Computed properties of SrMoBr6 (I4/m)

This crystal was derived from SrMoF6 (I4/m; itself a constructed crystal) by replacing F by Br.

How was it computed?
PBEsol: plane-wave DFT (our DFT code), gave the structure
r2SCAN: meta-GGA DFT (our DFT code), relaxed for itself

Computing times, on virtual CPUs of a shared AMD EPYC server
Method | k-points | One run
PBEsol (our DFT code) | 7×7×7 | 2.1 min on 1 CPU
r2SCAN (our DFT code) | 7×7×7 | 1.7 min on 1 CPU
r2SCAN+SOC (VASP) | 7×7×7 | not given
HSE06 (VASP) | 4×4×4 | not given
PBEsol+DMFT (w2dynamics) | 6×6×6 | not given
One run is the wall time to compute the 8-atom cell from scratch, at fixed geometry with those k-points, plus any analysis of its bands, orbitals and charges, which differs between methods. DMFT's k-points and times are for primitive cells, which can have fewer atoms, and one run covers its bands and all the iterations of its loop.

A machine-learned potential finds that this structure, once disturbed, distorts and gains at least 50 meV per atom. PBEsol often misses the gap of magnetic compounds like this one. The formation energy's elemental references include the Br2 molecule. The density of states is a broadened average over interpolated bands, and can be 20% or more from the value at the Fermi level itself. Bulk SrMoBr6 was computed with parallel spins. At its relaxed geometry under PBEsol, the lower of two antiparallel starts ends about 20 meV per magnetic atom higher, and no other order was tried.

Where are the atoms?
The crystal is tetragonal (I4/m). Its primitive cell in extended XYZ format, in Å:
8
Lattice="0 5.4924 -5.2517 0 5.4924 5.2517 5.2517 -5.4924 0" pbc="T T T"
Br 0 2.984 0
Br 0 8.001 0
Br 2.886 0 -0.862
Br 2.366 5.492 0.862
Br 4.39 0 2.366
Br 0.862 5.492 -2.366
Sr 0 0 0
Mo 0 5.492 0

What is known of its stability?
At 0 K, PBEsol finds it unstable, with imaginary vibration at the zone centre (down to 28i cm⁻¹).

What does the calculation predict?
Property | Method and value
Formation energy (eV/atom) | PBEsol gives −1.143, r2SCAN gives −1.335
Spin moment per atom (μB) | PBEsol gives 0.25, r2SCAN gives 0.25
Volume per atom (Å³) | PBEsol gives 37.87, r2SCAN gives 39.55
Density of states at E_F (states/eV per atom) | PBEsol gives 0.79, r2SCAN gives 0.79

It has no band gap in PBEsol, and the states at the Fermi level are mainly Mo d and Br p. The hybrid HISS in our DFT code has no result, as its electronic state failed the program's own checks. The hybrid HSE06 in our DFT code has no result, as its electronic state failed the program's own checks. Dynamical mean-field theory (PBEsol+DMFT in w2dynamics; U = 3.7 eV and J = 0.53 eV on Mo d; a static U of 3 eV on Br p) describes the paramagnet at 600 K. Such results depend on U and J, and some true Mott insulators stay metals. The paramagnet is a metal whose quasiparticles are damped, so its mass enhancement is rough. It has a mass enhancement of 3.0 and unscreened d moments of up to 1.9 μB.